Relaxed structures from a DFT study of the reaction Si-H + HF → Si-F + H2 of one molecule with one Si-H bond in silicon-rich hydrogenated amorphous silicon nitride (SiN:H) with 13% H (modelled as Si52N56H16)

They can include metastable forms, forms that only their symmetry keeps from distorting, and reference structures, such as a clean host or a free molecule. Many lattices were held, and may come from another functional. Learned potentials proposed many of the starting structures, and made any amorphous part.

A cell of the film with the gas or its products, at a minimum along the reaction's path (1 F, 17 H, 56 N and 52 Si atoms), relaxed in r2SCAN+rVV10:
126
Lattice="10.9977 -0.0205 -0.093 -0.0211 11.4647 -0.0557 -0.0921 -0.0551 11.6884" pbc="T T T"
N 7.178 10.783 -0.059
Si 1.988 4.724 0.082
N 2.95 8.446 0.232
N 1.149 1.146 0.254
Si 5.132 3.758 0.287
Si 8.808 11.158 0.336
Si 5.807 11.402 0.793
N 8.808 1.381 0.892
Si 7.394 5.668 0.873
Si 8.77 8.209 0.931
Si 4.526 8.582 0.927
Si 7.741 2.779 0.958
N 8.619 4.308 1.04
H 4.401 2.731 1.068
Si 1.504 8.318 1.195
N 0.915 9.965 1.18
N 5.725 5.143 1.264
N 9.249 9.822 1.546
N 2.992 4.802 1.612
N 4.852 10.168 1.593
Si 1.05 1.564 1.924
N 7.965 6.983 1.961
N 0.722 3.314 2.067
Si 10.109 4.129 2.11
Si 4.406 5.773 2.172
N 4.285 7.518 2.306
Si 10.727 10.268 2.314
N 10.822 0.522 2.517
Si 9.369 1.348 2.54
N 6.845 2.629 2.5
Si 6.577 0.949 2.842
N 10.237 5.688 2.837
N 1.565 7.756 2.82
Si 2.155 3.935 2.902
Si 4.224 10.926 3.046
N 9.455 2.948 3.164
N 8.182 0.485 3.375
Si 8.641 6.251 3.391
Si 3.133 8.101 3.545
Si 2.67 1.138 3.555
Si 0.657 6.468 3.645
H 10.936 9.603 3.607
Si 7.872 3.299 3.756
N 4.559 5.429 3.849
N 7.51 4.97 3.882
N 1.747 5.192 3.946
N 3.02 2.807 4.01
N 3.502 9.684 3.999
N 5.473 0.341 4.058
H 6.681 8.284 4.465
Si 5.987 5.128 4.758
Si 3.136 5.673 4.801
N 8.936 7.157 4.868
Si 8.408 0.779 5.039
N 2.244 0.342 5.098
N 2.934 7.315 5.081
N 7.876 2.428 5.259
H 9.819 0.624 5.412
N 5.492 3.622 5.48
Si 10.517 6.631 5.535
Si 3.042 10.347 5.54
Si 3.779 3.216 5.585
Si 7.385 7.592 5.573
H 9.462 9.617 5.723
N 7.394 11.034 5.677
Si 5.799 0.094 5.774
H 10.23 5.18 5.878
H 10.914 10.641 5.913
N 6.413 6.246 6.032
H 0.634 2.17 6.146
N 3.211 4.746 6.176
Si 6.699 2.869 6.423
N 4.507 10.63 6.426
Si 1.777 1.297 6.487
Si 2.192 7.681 6.591
N 2.04 9.378 6.588
Si 8.388 10.057 6.605
N 6.037 1.405 6.905
N 3.216 2.183 6.88
N 0.537 7.174 6.958
N 7.581 8.58 6.958
H 10.249 4.512 7.213
Si 0.618 10.239 7.202
Si 3.89 5.332 7.636
Si 6.217 5.554 7.642
N 7.068 4.011 7.678
N 1.397 0.221 7.808
N 3.222 6.942 7.773
N 8.841 11.051 7.959
H 7.998 3.999 8.102
F 10.094 4.141 8.075
H 8.215 0.356 8.176
Si 4.55 10.519 8.204
N 10.647 9.316 8.284
Si 6.873 8.347 8.476
Si 5.587 1.146 8.553
Si 3.632 2.468 8.579
Si -0.028 7.642 8.561
N 5.205 8.927 8.642
H 9.73 6.85 8.699
N 3.461 4.152 8.843
N 6.782 6.673 8.912
Si 2.478 -0.037 9.15
Si 3.961 7.77 9.092
Si 9.372 10.072 9.259
H 6.774 1.286 9.435
N 7.927 9.082 9.63
N 2.648 1.619 9.725
H 0.19 2.589 9.963
N 0.975 7.52 9.978
N 4.464 6.374 10.105
N 1.736 10.355 10.24
Si 2.281 8.684 10.31
Si 3.7 4.855 10.403
H 6.745 2.912 10.452
Si 6.108 6.609 10.605
H 9.174 6.997 10.709
Si 1.421 2.36 10.773
N 9.919 10.796 10.755
Si 7.185 9.072 11.213
N 6.484 2.905 11.432
N 5.723 8.186 11.443
Si 0.623 10.913 11.436
Si 0.399 6.768 11.49
H 4.869 0.587 11.556
N 9.714 7.151 11.566

A cell of the film with the gas or its products, at a minimum along the reaction's path (1 F, 17 H, 56 N and 52 Si atoms), relaxed in r2SCAN+rVV10:
126
Lattice="10.9977 -0.0205 -0.093 -0.0211 11.4647 -0.0557 -0.0921 -0.0551 11.6884" pbc="T T T"
N 7.204 10.818 -0.071
Si 2.018 4.765 0.081
N 1.168 1.19 0.246
N 2.973 8.485 0.23
Si 5.16 3.796 0.278
Si 8.832 11.193 0.333
Si 5.833 11.439 0.785
N 8.835 1.416 0.88
Si 7.769 2.816 0.943
Si 7.42 5.704 0.869
Si 8.795 8.246 0.93
Si 4.55 8.618 0.923
N 8.646 4.346 1.028
H 4.428 2.767 1.056
Si 1.529 8.357 1.197
N 0.942 10.005 1.178
N 5.751 5.18 1.257
N 9.275 9.86 1.541
N 3.02 4.839 1.608
N 4.878 10.205 1.585
Si 1.074 1.606 1.92
N 7.989 7.02 1.954
N 0.747 3.355 2.064
Si 10.134 4.171 2.107
Si 4.434 5.809 2.169
N 4.309 7.554 2.301
Si 10.752 10.309 2.311
N 10.847 0.563 2.511
Si 9.394 1.387 2.531
N 6.869 2.665 2.48
Si 6.605 0.988 2.832
N 10.259 5.729 2.832
N 1.585 7.794 2.82
Si 2.181 3.975 2.899
Si 4.25 10.964 3.037
N 9.475 2.986 3.152
N 8.209 0.518 3.364
Si 8.665 6.295 3.389
Si 2.698 1.177 3.548
Si 3.155 8.138 3.54
Si 7.89 3.339 3.739
Si 0.673 6.504 3.658
H -0.038 9.666 3.699
N 4.586 5.465 3.845
N 7.533 5.009 3.872
N 1.774 5.232 3.94
N 5.5 0.377 4.047
N 3.048 2.845 4.005
N 3.528 9.721 3.989
H 6.687 8.326 4.469
Si 6.014 5.163 4.755
Si 3.162 5.711 4.796
N 8.957 7.213 4.852
Si 8.429 0.822 5.028
N 2.273 0.38 5.091
N 2.963 7.354 5.076
N 7.877 2.458 5.227
H 9.838 0.667 5.414
N 5.52 3.662 5.484
Si 3.075 10.386 5.529
Si 3.808 3.257 5.582
Si 10.526 6.625 5.555
Si 7.408 7.627 5.561
N 7.42 11.07 5.67
Si 5.824 0.134 5.763
H 9.508 9.678 5.755
H 10.203 5.226 5.961
N 6.442 6.281 6.028
H -0.05 10.705 6.006
H 0.657 2.206 6.129
N 3.237 4.786 6.171
Si 6.735 2.901 6.42
N 4.538 10.666 6.417
Si 1.799 1.339 6.476
Si 2.218 7.718 6.583
N 2.078 9.419 6.583
Si 8.401 10.088 6.6
N 6.06 1.44 6.897
N 3.238 2.222 6.875
N 0.567 7.23 6.95
N 7.601 8.615 6.954
Si 0.663 10.272 7.192
Si 3.918 5.373 7.629
Si 6.242 5.588 7.636
N 7.083 4.046 7.677
N 1.415 0.264 7.804
N 3.249 6.984 7.768
H 9.393 1.187 7.93
F 9.38 2.161 7.903
N 8.793 11.093 8.003
H 7.974 3.957 8.164
Si 4.573 10.558 8.195
H 7.953 0.123 8.321
N 10.671 9.368 8.275
Si 5.601 1.192 8.541
Si 0.006 7.684 8.547
Si 6.893 8.375 8.472
Si 3.65 2.512 8.571
N 5.231 8.967 8.639
H 9.768 6.88 8.687
N 3.485 4.194 8.837
N 6.807 6.705 8.909
Si 2.502 0.007 9.145
Si 3.985 7.808 9.088
Si 9.399 10.079 9.274
H 6.79 1.323 9.425
N 7.951 9.107 9.627
N 2.67 1.662 9.72
H 0.228 2.673 9.958
N 0.998 7.568 9.973
N 4.487 6.414 10.101
N 1.763 10.397 10.237
Si 2.308 8.726 10.308
H 6.769 2.949 10.436
Si 3.726 4.894 10.398
Si 6.131 6.643 10.604
H 9.197 7.038 10.706
Si 1.451 2.409 10.772
N 9.946 10.826 10.752
Si 7.207 9.105 11.214
N 6.511 2.946 11.416
N 5.746 8.221 11.44
Si 0.651 10.953 11.434
H 4.896 0.623 11.546
Si 0.424 6.813 11.486
N 9.74 7.195 11.56

A cell of the film with the gas or its products, at a minimum along the reaction's path (1 F, 17 H, 56 N and 52 Si atoms), relaxed in r2SCAN+rVV10:
126
Lattice="10.9977 -0.0205 -0.093 -0.0211 11.4647 -0.0557 -0.0921 -0.0551 11.6884" pbc="T T T"
N 9.792 7.222 -0.086
N 7.156 10.79 -0.028
Si 1.979 4.736 0.122
N 1.132 1.162 0.294
Si 5.111 3.77 0.327
N 2.931 8.443 0.287
Si 8.787 11.165 0.365
Si 5.784 11.41 0.825
N 8.782 1.39 0.905
Si 7.378 5.682 0.902
Si 7.721 2.793 0.984
Si 8.752 8.222 0.967
Si 4.51 8.589 0.973
H 4.384 2.736 1.104
N 8.602 4.325 1.057
N 0.897 9.976 1.228
N 5.71 5.158 1.297
Si 1.483 8.328 1.253
N 2.987 4.807 1.645
N 9.228 9.834 1.58
N 4.833 10.178 1.632
Si 1.031 1.579 1.969
N 7.95 6.993 1.99
N 0.706 3.33 2.114
Si 10.09 4.145 2.133
Si 4.394 5.784 2.212
N 4.264 7.528 2.352
Si 10.702 10.282 2.355
N 10.796 0.538 2.546
N 6.812 2.644 2.523
Si 9.339 1.354 2.55
Si 6.55 0.965 2.87
Si 2.144 3.953 2.939
N 10.219 5.693 2.883
N 1.53 7.777 2.884
Si 4.207 10.938 3.086
N 9.409 2.954 3.153
N 8.155 0.494 3.391
Si 8.624 6.269 3.424
Si 2.651 1.149 3.605
Si 3.111 8.114 3.59
Si 0.625 6.472 3.714
H 10.904 9.629 3.655
Si 7.844 3.312 3.776
N 7.496 4.984 3.91
N 4.554 5.438 3.886
N 1.761 5.232 3.963
N 3.491 9.695 4.041
N 5.457 0.353 4.095
N 3.001 2.821 4.053
H 6.629 8.317 4.511
Si 5.981 5.14 4.794
Si 3.137 5.69 4.839
H 10.759 3.406 4.911
N 8.914 7.218 4.87
Si 8.396 0.785 5.053
N 2.933 7.33 5.128
N 2.241 0.351 5.151
H 0.361 3.794 5.24
N 7.861 2.434 5.275
H 9.812 0.638 5.415
N 5.481 3.634 5.519
Si 3.766 3.226 5.627
Si 10.451 6.671 5.617
Si 7.36 7.619 5.597
Si 3.041 10.355 5.585
N 7.393 11.04 5.704
Si 5.796 0.101 5.808
H 9.473 9.637 5.774
H 10.916 10.68 5.99
N 6.405 6.263 6.063
N 3.198 4.757 6.212
H 0.596 2.085 6.307
F 9.903 5.294 6.279
Si 6.695 2.877 6.449
N 4.508 10.639 6.47
Si 1.783 1.279 6.564
Si 2.183 7.694 6.631
N 2.041 9.389 6.632
Si 8.387 10.071 6.643
N 6.042 1.412 6.94
N 3.214 2.191 6.926
N 0.525 7.215 6.989
N 7.577 8.594 6.992
Si 0.625 10.244 7.265
N 7.061 4.021 7.706
Si 3.881 5.341 7.673
Si 6.209 5.568 7.671
N 3.207 6.949 7.816
N 1.426 0.204 7.886
N 8.831 11.062 8.001
H 7.997 4.029 8.111
H 8.194 0.356 8.222
Si 4.559 10.524 8.249
N 10.641 9.324 8.337
Si 6.869 8.352 8.51
Si 5.595 1.154 8.587
Si 3.638 2.475 8.623
Si -0.029 7.65 8.606
H 9.74 6.841 8.748
N 5.202 8.929 8.68
N 3.459 4.159 8.881
N 6.777 6.679 8.946
Si 3.951 7.778 9.132
Si 2.5 -0.04 9.222
Si 9.362 10.079 9.301
H 6.784 1.3 9.468
N 7.917 9.088 9.667
N 2.664 1.626 9.782
H 0.215 2.626 9.984
N 0.971 7.524 10.025
N 4.455 6.38 10.139
N 1.739 10.36 10.304
Si 3.688 4.865 10.44
Si 2.275 8.687 10.364
H 6.712 2.925 10.479
Si 6.096 6.617 10.641
H 9.166 7.026 10.74
Si 1.433 2.371 10.818
N 9.908 10.805 10.794
Si 7.165 9.08 11.248
N 6.46 2.921 11.461
Si 0.384 6.782 11.538
N 5.704 8.194 11.483
Si 0.611 10.923 11.483
H 4.846 0.59 11.584

A cell of the film after the reaction, with the volatile product taken out (1 F, 15 H, 56 N and 52 Si atoms), relaxed in r2SCAN+rVV10:
124
Lattice="10.9977 -0.0205 -0.093 -0.0211 11.4647 -0.0557 -0.0921 -0.0551 11.6884" pbc="T T T"
N 7.157 10.779 -0.075
Si 1.971 4.722 0.07
N 1.121 1.146 0.232
N 2.929 8.441 0.219
Si 5.111 3.754 0.275
Si 8.786 11.154 0.321
Si 5.786 11.399 0.778
N 8.788 1.377 0.874
Si 7.722 2.776 0.946
Si 7.377 5.665 0.862
Si 8.748 8.207 0.922
Si 4.506 8.578 0.913
N 8.602 4.304 1.023
H 4.379 2.727 1.057
N 5.707 5.139 1.249
Si 1.485 8.315 1.184
N 0.895 9.962 1.163
N 9.228 9.82 1.531
N 2.975 4.797 1.597
N 4.832 10.165 1.578
Si 1.029 1.562 1.907
N 0.704 3.311 2.05
N 7.948 6.979 1.951
Si 10.091 4.126 2.097
Si 4.388 5.769 2.158
N 4.264 7.514 2.291
Si 10.706 10.265 2.298
N 10.802 0.519 2.499
Si 9.349 1.344 2.523
N 6.828 2.626 2.487
Si 6.558 0.947 2.827
N 10.219 5.684 2.819
N 1.542 7.753 2.808
Si 2.135 3.932 2.887
Si 4.204 10.922 3.031
N 9.437 2.942 3.147
N 8.162 0.478 3.355
Si 8.625 6.244 3.382
Si 2.651 1.132 3.538
Si 3.111 8.097 3.531
Si 0.633 6.462 3.638
H 10.916 9.602 3.592
Si 7.857 3.295 3.745
N 4.54 5.424 3.833
N 7.489 4.965 3.864
N 1.73 5.189 3.929
N 5.453 0.337 4.042
N 3 2.801 3.994
N 3.482 9.679 3.984
H 6.672 8.278 4.452
Si 5.969 5.122 4.741
Si 3.117 5.668 4.785
N 8.925 7.148 4.86
Si 8.388 0.768 5.02
N 2.224 0.337 5.082
N 2.916 7.31 5.066
N 7.852 2.414 5.24
H 9.799 0.614 5.394
N 5.472 3.617 5.466
Si 10.493 6.614 5.532
Si 3.023 10.342 5.525
Si 3.758 3.211 5.57
Si 7.372 7.583 5.559
H 9.442 9.61 5.708
N 7.374 11.024 5.659
Si 5.78 0.087 5.757
H 10.894 10.63 5.897
F 10.119 5.107 6.002
N 6.394 6.24 6.016
H 0.612 2.166 6.13
N 3.193 4.741 6.16
Si 6.68 2.859 6.404
N 4.489 10.624 6.41
Si 1.754 1.292 6.47
Si 2.171 7.676 6.574
N 2.024 9.374 6.576
Si 8.368 10.049 6.589
N 6.019 1.397 6.891
N 3.196 2.176 6.864
N 0.515 7.179 6.934
N 7.564 8.572 6.945
Si 0.598 10.23 7.187
Si 3.869 5.327 7.62
Si 6.194 5.551 7.624
N 7.043 4.003 7.663
N 1.373 0.215 7.792
N 3.2 6.937 7.758
N 8.817 11.043 7.944
H 7.968 3.995 8.092
H 8.18 0.338 8.163
Si 4.529 10.511 8.188
N 10.624 9.307 8.27
Si 5.565 1.139 8.537
Si -0.044 7.633 8.541
Si 6.853 8.339 8.462
Si 3.612 2.463 8.562
N 5.185 8.92 8.627
H 9.724 6.821 8.686
N 3.444 4.146 8.828
N 6.763 6.665 8.897
Si 2.456 -0.043 9.132
Si 3.94 7.763 9.076
Si 9.35 10.063 9.245
H 6.753 1.28 9.421
N 7.907 9.073 9.617
N 2.625 1.614 9.707
H 0.183 2.623 9.941
N 0.955 7.514 9.963
N 4.444 6.369 10.09
N 1.715 10.35 10.224
Si 2.261 8.679 10.296
H 6.708 2.878 10.437
Si 3.681 4.85 10.388
Si 6.088 6.603 10.593
H 9.158 7.021 10.687
N 9.897 10.792 10.738
Si 1.41 2.362 10.759
Si 7.163 9.067 11.201
N 6.462 2.902 11.42
N 5.701 8.181 11.429
Si 0.6 10.909 11.419
H 4.847 0.583 11.54
Si 0.377 6.768 11.478
N 9.692 7.152 11.551

A cell of the film with the gas or its products, at a minimum along the reaction's path (1 F, 17 H, 56 N and 52 Si atoms), relaxed in r2SCAN+rVV10:
126
Lattice="10.9977 -0.0205 -0.093 -0.0211 11.4647 -0.0557 -0.0921 -0.0551 11.6884" pbc="T T T"
Si 1.987 4.738 0.118
N 1.155 1.161 0.271
Si 5.106 3.776 0.326
N 2.926 8.46 0.299
Si 8.743 11.218 0.257
Si 5.767 11.423 0.808
N 8.771 1.416 0.862
Si 7.392 5.693 0.892
Si 8.713 8.239 0.906
Si 7.716 2.812 0.959
N 8.611 4.332 1.037
Si 4.512 8.595 0.967
H 4.394 2.744 1.116
N 0.847 9.967 1.179
N 5.726 5.16 1.291
Si 1.475 8.342 1.252
N 9.144 9.897 1.425
N 3.002 4.808 1.641
N 4.848 10.174 1.639
Si 1.05 1.564 1.948
N 7.968 7.008 1.977
N 0.735 3.315 2.094
Si 10.111 4.136 2.103
Si 4.412 5.776 2.209
Si 10.591 10.308 2.23
N 4.276 7.52 2.346
N 10.791 0.542 2.49
Si 9.344 1.369 2.507
N 6.835 2.65 2.509
Si 6.567 0.968 2.849
N 10.24 5.685 2.839
Si 2.178 3.917 2.927
N 1.53 7.817 2.922
N 9.447 2.958 3.145
Si 4.229 10.926 3.104
N 8.175 0.499 3.356
Si 8.652 6.273 3.408
H 10.529 9.602 3.48
Si 2.66 1.118 3.612
Si 3.18 8.098 3.612
Si 0.634 6.389 3.724
Si 7.874 3.314 3.759
N 7.518 4.985 3.891
N 4.568 5.436 3.885
N 3.034 2.79 4.045
N 1.782 5.177 3.968
H 0.941 8.642 3.97
N 5.482 0.358 4.085
N 3.528 9.68 4.075
H 6.684 8.278 4.479
Si 6.006 5.136 4.784
Si 3.15 5.674 4.848
N 8.957 7.174 4.876
F 0.649 8.957 4.896
Si 8.436 0.781 5.018
N 2.946 7.316 5.139
N 2.263 0.331 5.17
N 7.899 2.432 5.254
H 9.854 0.625 5.367
N 5.518 3.627 5.506
Si 3.805 3.211 5.62
Si 10.512 6.585 5.622
Si 7.408 7.597 5.582
Si 3.079 10.346 5.634
H 9.521 9.63 5.744
N 7.433 11.033 5.662
Si 5.844 0.104 5.795
H 10.136 5.213 6.083
N 6.435 6.253 6.056
H -0.042 10.713 6.139
H 0.67 2.179 6.206
N 3.232 4.738 6.213
Si 6.738 2.873 6.433
N 4.565 10.65 6.47
Si 1.807 1.302 6.555
Si 8.428 10.062 6.601
Si 2.212 7.703 6.661
N 2.172 9.409 6.813
N 6.096 1.408 6.931
N 3.259 2.181 6.924
N 0.571 7.179 7.011
N 7.603 8.591 6.965
Si 0.68 10.255 7.304
N 7.096 4.021 7.69
Si 3.911 5.332 7.672
Si 6.235 5.564 7.664
N 3.244 6.933 7.822
N 1.437 0.257 7.898
N 8.853 11.06 7.956
H 8.211 0.351 8.169
H 7.99 3.987 8.177
Si 4.592 10.534 8.246
N 10.665 9.318 8.339
Si 6.887 8.355 8.48
Si 5.645 1.154 8.579
Si 3.685 2.473 8.621
Si -0.002 7.643 8.601
H 9.762 6.832 8.735
N 5.22 8.93 8.668
N 3.487 4.154 8.88
N 6.794 6.683 8.936
Si 3.973 7.778 9.133
Si 2.537 -0.02 9.215
Si 9.375 10.087 9.26
H 6.841 1.329 9.447
N 7.927 9.102 9.636
N 2.717 1.636 9.793
H 0.261 2.632 9.956
N 0.985 7.526 10.036
N 4.473 6.377 10.14
N 1.756 10.365 10.279
Si 3.695 4.87 10.437
Si 2.289 8.69 10.361
H 6.679 2.894 10.459
Si 6.111 6.625 10.633
H 9.194 7.079 10.681
N 9.909 10.869 10.723
Si 1.468 2.377 10.806
Si 7.132 9.107 11.199
N 6.45 2.933 11.445
Si 0.606 10.935 11.434
Si 0.38 6.783 11.541
N 5.684 8.208 11.461
H 4.784 0.613 11.618
N 9.693 7.188 11.569
N 7.013 10.778 11.561

A cell of the film with the gas or its products, at a minimum along the reaction's path (1 F, 17 H, 56 N and 52 Si atoms), relaxed in r2SCAN+rVV10:
126
Lattice="10.9977 -0.0205 -0.093 -0.0211 11.4647 -0.0557 -0.0921 -0.0551 11.6884" pbc="T T T"
N 9.84 7.261 -0.052
N 7.202 10.814 -0.03
Si 2.016 4.761 0.136
N 1.181 1.184 0.275
Si 5.143 3.784 0.338
N 2.988 8.47 0.285
Si 8.83 11.206 0.362
Si 5.831 11.429 0.83
N 8.82 1.424 0.912
Si 7.418 5.696 0.924
Si 7.754 2.815 0.993
Si 8.794 8.254 1.007
Si 4.567 8.603 0.977
H 4.413 2.753 1.119
N 8.641 4.336 1.079
N 0.957 9.999 1.224
N 5.752 5.162 1.31
Si 1.55 8.342 1.254
N 9.282 9.896 1.592
N 4.886 10.192 1.636
N 3.024 4.833 1.661
Si 1.093 1.618 1.944
N 7.985 7.001 2.016
N 0.756 3.354 2.1
Si 10.135 4.147 2.155
Si 4.44 5.799 2.222
Si 10.769 10.371 2.308
N 4.338 7.543 2.358
N 10.848 0.596 2.51
N 6.868 2.651 2.539
Si 9.382 1.388 2.559
H 10.219 7.986 2.708
Si 6.602 0.972 2.878
Si 2.188 3.964 2.95
N 10.263 5.676 2.904
N 1.623 7.751 2.862
Si 4.254 10.946 3.089
N 9.477 2.969 3.202
H 9.881 8.225 3.335
N 8.211 0.507 3.399
Si 8.664 6.247 3.448
Si 2.703 1.162 3.596
Si 3.173 8.117 3.595
Si 0.681 6.477 3.711
Si 7.895 3.313 3.799
N 7.527 4.978 3.929
N 4.586 5.448 3.897
F 0.084 9.856 3.871
N 1.778 5.206 4.004
N 3.534 9.704 4.042
N 5.505 0.358 4.098
N 3.052 2.83 4.054
H 6.715 8.294 4.519
Si 6.011 5.142 4.807
Si 3.166 5.695 4.853
N 8.954 7.14 4.94
N 2.283 0.372 5.143
Si 8.442 0.786 5.065
N 2.974 7.338 5.134
N 7.904 2.433 5.295
H 9.855 0.635 5.432
N 5.522 3.634 5.527
Si 3.809 3.236 5.632
Si 10.542 6.585 5.619
Si 7.413 7.595 5.628
Si 3.069 10.368 5.581
N 7.432 11.036 5.703
Si 5.837 0.101 5.811
H 9.506 9.62 5.778
H 10.252 5.172 6.002
H 10.925 10.697 5.997
N 6.431 6.256 6.084
H 0.67 2.19 6.201
N 3.247 4.766 6.225
Si 1.814 1.317 6.537
Si 6.731 2.874 6.46
N 4.54 10.644 6.467
Si 2.22 7.706 6.638
N 2.067 9.405 6.633
Si 8.423 10.065 6.645
N 6.081 1.409 6.947
N 3.254 2.203 6.928
N 0.578 7.194 7.012
N 7.61 8.593 7.007
Si 0.648 10.264 7.256
N 7.089 4.02 7.72
Si 3.917 5.355 7.686
Si 6.239 5.571 7.692
N 3.255 6.967 7.822
N 1.438 0.244 7.862
N 8.86 11.06 8.003
H 8.217 0.35 8.222
H 7.981 3.981 8.212
Si 4.586 10.534 8.245
N 10.681 9.333 8.338
Si 6.909 8.36 8.527
Si 5.624 1.161 8.592
Si 3.675 2.493 8.623
Si 0.016 7.658 8.608
N 5.242 8.946 8.691
H 9.784 6.844 8.754
N 3.489 4.175 8.894
N 6.816 6.685 8.96
Si 3.995 7.792 9.14
Si 2.523 -0.016 9.196
Si 9.403 10.086 9.303
H 6.814 1.305 9.473
N 7.966 9.089 9.684
N 2.696 1.642 9.769
H 0.255 2.659 9.974
N 1.011 7.545 10.034
N 4.496 6.398 10.155
N 1.776 10.378 10.287
Si 2.319 8.706 10.362
H 6.723 2.886 10.488
Si 3.723 4.884 10.453
Si 6.14 6.63 10.656
Si 1.475 2.397 10.805
H 9.201 7.056 10.784
N 9.95 10.829 10.791
Si 7.218 9.098 11.265
N 6.492 2.936 11.473
Si 0.428 6.809 11.549
N 5.759 8.209 11.489
Si 0.657 10.946 11.467
H 4.887 0.609 11.594

A cell of the film after the reaction, with the volatile product taken out (1 F, 15 H, 56 N and 52 Si atoms), relaxed in r2SCAN+rVV10:
124
Lattice="10.9977 -0.0205 -0.093 -0.0211 11.4647 -0.0557 -0.0921 -0.0551 11.6884" pbc="T T T"
N 9.836 7.239 -0.082
N 7.208 10.808 -0.02
Si 2.023 4.753 0.132
N 1.176 1.174 0.292
Si 5.158 3.781 0.336
N 2.983 8.469 0.28
Si 8.835 11.188 0.372
Si 5.836 11.428 0.835
N 8.84 1.409 0.928
Si 7.426 5.692 0.918
Si 7.771 2.806 1.001
Si 8.797 8.232 0.977
Si 4.561 8.604 0.973
H 4.426 2.754 1.117
N 8.652 4.333 1.079
Si 1.541 8.333 1.245
N 0.95 9.987 1.23
N 5.758 5.164 1.309
N 9.278 9.85 1.589
N 4.884 10.193 1.635
N 3.027 4.827 1.658
Si 1.086 1.595 1.965
N 7.996 7.007 2.004
N 0.756 3.341 2.11
Si 10.141 4.159 2.155
Si 4.442 5.798 2.219
Si 10.747 10.319 2.317
N 4.328 7.543 2.352
N 6.879 2.653 2.544
N 10.852 0.55 2.552
Si 9.397 1.377 2.579
Si 6.608 0.974 2.884
Si 2.189 3.962 2.949
N 10.269 5.716 2.877
N 1.613 7.754 2.856
Si 4.257 10.948 3.09
N 9.488 2.973 3.204
N 8.214 0.507 3.411
Si 8.675 6.281 3.439
Si 2.706 1.161 3.6
Si 3.167 8.121 3.59
Si 0.683 6.49 3.707
F 10.938 9.625 3.735
Si 7.906 3.324 3.801
N 7.542 4.993 3.922
N 4.591 5.451 3.894
N 1.778 5.211 3.996
N 3.533 9.706 4.041
N 5.507 0.361 4.1
N 3.056 2.83 4.053
H 6.697 8.307 4.517
Si 6.022 5.151 4.801
Si 3.167 5.696 4.847
N 8.965 7.19 4.904
N 2.281 0.368 5.143
Si 8.443 0.794 5.076
N 2.97 7.339 5.127
N 7.908 2.444 5.298
H 9.855 0.644 5.445
N 5.527 3.644 5.525
Si 3.813 3.239 5.63
Si 10.536 6.613 5.601
Si 7.42 7.614 5.612
Si 3.073 10.368 5.582
N 7.431 11.049 5.716
Si 5.836 0.108 5.814
H 9.509 9.637 5.783
H 10.216 5.21 6.003
N 6.449 6.266 6.077
H -0.059 10.706 6.07
H 0.669 2.191 6.197
N 3.247 4.768 6.221
Si 1.813 1.318 6.535
Si 6.733 2.884 6.461
N 4.542 10.649 6.468
Si 2.221 7.708 6.633
N 2.075 9.407 6.636
Si 8.426 10.074 6.65
N 6.074 1.421 6.947
N 3.252 2.205 6.926
N 0.577 7.205 7.002
N 7.613 8.6 7.002
Si 0.651 10.263 7.249
N 7.09 4.028 7.722
Si 3.921 5.358 7.68
Si 6.245 5.58 7.684
N 3.256 6.968 7.817
N 1.433 0.245 7.86
N 8.866 11.071 8.008
H 8.218 0.356 8.232
H 7.984 3.992 8.209
Si 4.584 10.537 8.245
N 10.682 9.337 8.335
Si 6.908 8.366 8.519
Si 5.62 1.165 8.592
Si 3.669 2.493 8.623
Si 0.016 7.662 8.599
H 9.783 6.847 8.742
N 5.241 8.948 8.688
N 3.495 4.176 8.889
N 6.816 6.692 8.956
Si 3.995 7.792 9.135
Si 2.517 -0.015 9.196
Si 9.405 10.089 9.303
H 6.81 1.309 9.474
N 7.962 9.098 9.676
N 2.687 1.643 9.772
H 0.243 2.648 9.997
N 1.011 7.543 10.024
N 4.497 6.397 10.15
N 1.774 10.378 10.289
Si 3.732 4.88 10.449
Si 2.317 8.706 10.357
H 6.744 2.884 10.494
Si 6.14 6.631 10.651
H 9.211 7.056 10.741
Si 1.469 2.39 10.819
N 9.951 10.819 10.799
Si 7.215 9.095 11.257
N 6.509 2.928 11.479
Si 0.428 6.798 11.535
N 5.755 8.209 11.486
Si 0.657 10.937 11.476
H 4.899 0.61 11.596
